Relaxed crystal structures

Y2CoAl4Ge2 (I4/mmm), relaxed in r2SCAN:
{"group": "I4/mmm", "cell": {"a": 4.113, "c": 19.445}, "sites": [["Y", "4e", 0, 0, 0.1841], ["Co", "2a", 0, 0, 0], ["Al", "8g", 0, 0.5, 0.0652], ["Ge", "4e", 0, 0, 0.3375]]}

YCoIn5 (P4/mmm), relaxed in r2SCAN:
{"group": "P4/mmm", "cell": {"a": 4.541, "c": 7.468}, "sites": [["Y", "1a", 0, 0, 0], ["Co", "1b", 0, 0, 0.5], ["In", "1c", 0.5, 0.5, 0], ["In", "4i", 0, 0.5, 0.3078]]}

YCo2GaC (Cmcm), relaxed in r2SCAN:
{"group": "Cmcm", "cell": {"a": 3.807, "b": 10.527, "c": 6.83}, "sites": [["Y", "4c", 0, 0.4488, 0.25], ["Co", "8f", 0, 0.1603, 0.0622], ["Ga", "4c", 0, 0.73, 0.25], ["C", "4a", 0, 0, 0]]}

YCo2GaC (Cmcm), relaxed in PBEsol:
{"group": "Cmcm", "cell": {"a": 3.768, "b": 10.415, "c": 6.796}, "sites": [["Y", "4c", 0, 0.4486, 0.25], ["Co", "8f", 0, 0.1611, 0.0603], ["Ga", "4c", 0, 0.7289, 0.25], ["C", "4a", 0, 0, 0]]}

Y4Co3Cu (Pmm2), relaxed in r2SCAN:
{"group": "Pmm2", "cell": {"a": 3.921, "b": 4.058, "c": 10.604}, "sites": [["Y", "1a", 0, 0, 0], ["Y", "1b", 0, 0.5, 0.4978], ["Y", "1c", 0.5, 0, 0.286], ["Y", "1d", 0.5, 0.5, 0.78], ["Co", "1a", 0, 0, 0.6947], ["Co", "1b", 0, 0.5, 0.2077], ["Co", "1c", 0.5, 0, 0.5901], ["Cu", "1d", 0.5, 0.5, 0.0742]]}

Y2Co3P4 (P-4m2), relaxed in r2SCAN:
{"group": "P-4m2", "cell": {"a": 3.83, "c": 9.116}, "sites": [["Y", "2g", 0, 0.5, 0.2625], ["Co", "1a", 0, 0, 0], ["Co", "1b", 0.5, 0.5, 0], ["Co", "1c", 0.5, 0.5, 0.5], ["P", "2g", 0, 0.5, 0.616], ["P", "2g", 0, 0.5, 0.8762]]}

Y2Co3P4 (Cmce), relaxed in r2SCAN:
{"group": "Cmce", "cell": {"a": 5.264, "b": 14.367, "c": 6.953}, "sites": [["Y", "8f", 0, 0.1134, 0.5875], ["Co", "4a", 0, 0, 0], ["Co", "8e", 0.25, 0.2133, 0.25], ["P", "8e", 0.25, 0.0528, 0.25], ["P", "8f", 0, 0.1967, 0.9541]]}
